Relaxed crystal structures

BaThAs2 (R-3m), relaxed in r2SCAN+rVV10:
{"group": "R-3m", "cell": {"a": 4.411, "c": 22.536}, "sites": [["Ba", "3a", 0, 0, 0], ["Th", "3b", 0, 0, 0.5], ["As", "6c", 0, 0, 0.2379]]}

BaIr2As2 (P3221), relaxed in r2SCAN+rVV10:
{"group": "P3_221", "cell": {"a": 7.086, "c": 7.399}, "sites": [["Ba", "3a", 0.5977, 0, "2/3"], ["Ir", "3a", 0.1205, 0, "2/3"], ["Ir", "3b", 0.5104, 0, "1/6"], ["As", "6c", 0.2148, 0.8744, 0.9566]]}

BaThAs2 (P63/mmc), relaxed in r2SCAN+rVV10:
{"group": "P6_3/mmc", "cell": {"a": 4.389, "c": 15.09}, "sites": [["Th", "2a", 0, 0, 0], ["Ba", "2d", "1/3", "2/3", 0.75], ["As", "4f", "1/3", "2/3", 0.1068]]}

BaGe2As2 (P42mc), relaxed in r2SCAN+rVV10:
{"group": "P4_2mc", "cell": {"a": 7.816, "c": 8.664}, "sites": [["Ba", "2a", 0, 0, 0], ["Ba", "2c", 0, 0.5, 0.5235], ["Ge", "4e", 0.1633, 0.5, 0.1077], ["Ge", "4e", 0.3347, 0.5, 0.8674], ["As", "8f", 0.2307, 0.2458, 0.2556]]}

BaThAs2 (Fd-3m), relaxed in r2SCAN+rVV10:
{"group": "Fd-3m", "origin": 2, "cell": {"a": 12.644}, "sites": [["Ba", "16c", 0, 0, 0], ["Th", "16d", 0.5, 0.5, 0.5], ["As", "32e", 0.2622, 0.2622, 0.2622]]}

BaPtAs2 (Cmcm), relaxed in r2SCAN+rVV10:
{"group": "Cmcm", "cell": {"a": 3.999, "b": 10.969, "c": 9.044}, "sites": [["Pt", "4a", 0, 0, 0], ["As", "8f", 0, 0.4017, 0.1106], ["Ba", "4c", 0, 0.6909, 0.25]]}

BaCu2As4 (Fddd), relaxed in r2SCAN+rVV10:
{"group": "Fddd", "origin": 1, "cell": {"a": 5.799, "b": 20.144, "c": 10.514}, "sites": [["Ba", "8a", 0, 0, 0], ["Cu", "16f", 0, 0.3746, 0], ["As", "32h", 0.0647, 0.4429, 0.1851]]}

BaSi2As2 (P42mc), relaxed in r2SCAN+rVV10:
{"group": "P4_2mc", "cell": {"a": 7.674, "c": 8.473}, "sites": [["Ba", "2a", 0, 0, 0], ["Ba", "2c", 0, 0.5, 0.5266], ["Si", "4e", 0.163, 0.5, 0.1038], ["Si", "4e", 0.3373, 0.5, 0.8701], ["As", "8f", 0.2338, 0.2527, 0.2553]]}
